Relaxed crystal structures

TlNd5Se4 (I4/m), relaxed in r2SCAN+rVV10:
{"group": "I4/m", "cell": {"a": 9.57, "c": 6.038}, "sites": [["Tl", "2a", 0, 0, 0], ["Nd", "2b", 0, 0, 0.5], ["Nd", "8h", 0.1004, 0.3049, 0], ["Se", "8h", 0.1999, 0.602, 0]]}

Y5AlS4 (I4/m), relaxed in r2SCAN+rVV10:
{"group": "I4/m", "cell": {"a": 8.902, "c": 5.611}, "sites": [["Y", "2a", 0, 0, 0], ["Y", "8h", 0.1965, 0.3988, 0], ["Al", "2b", 0, 0, 0.5], ["S", "8h", 0.1005, 0.697, 0]]}

TlHo5Te4 (I4/m), relaxed in r2SCAN+rVV10:
{"group": "I4/m", "cell": {"a": 9.684, "c": 6.106}, "sites": [["Tl", "2a", 0, 0, 0], ["Ho", "2b", 0, 0, 0.5], ["Ho", "8h", 0.0977, 0.2886, 0], ["Te", "8h", 0.197, 0.5953, 0]]}

La5CS4 (I4/m), relaxed in r2SCAN+rVV10:
{"group": "I4/m", "cell": {"a": 9.181, "c": 5.829}, "sites": [["La", "2a", 0, 0, 0], ["La", "8h", 0.2226, 0.4071, 0], ["C", "2b", 0, 0, 0.5], ["S", "8h", 0.0952, 0.6979, 0]]}

Nd5InTe4 (I4/m), relaxed in r2SCAN+rVV10:
{"group": "I4/m", "cell": {"a": 10.062, "c": 6.348}, "sites": [["Nd", "2a", 0, 0, 0], ["Nd", "8h", 0.207, 0.4023, 0], ["In", "2b", 0, 0, 0.5], ["Te", "8h", 0.0976, 0.6985, 0]]}

Nd5GaSe4 (I4/m), relaxed in r2SCAN+rVV10:
{"group": "I4/m", "cell": {"a": 9.492, "c": 5.973}, "sites": [["Ga", "2a", 0, 0, 0], ["Nd", "2b", 0, 0, 0.5], ["Nd", "8h", 0.0977, 0.2947, 0], ["Se", "8h", 0.1985, 0.5988, 0]]}

Nd5CSe4 (I4/m), relaxed in r2SCAN+rVV10:
{"group": "I4/m", "cell": {"a": 9.249, "c": 5.869}, "sites": [["C", "2a", 0, 0, 0], ["Nd", "2b", 0, 0, 0.5], ["Nd", "8h", 0.0911, 0.2658, 0], ["Se", "8h", 0.1956, 0.5925, 0]]}
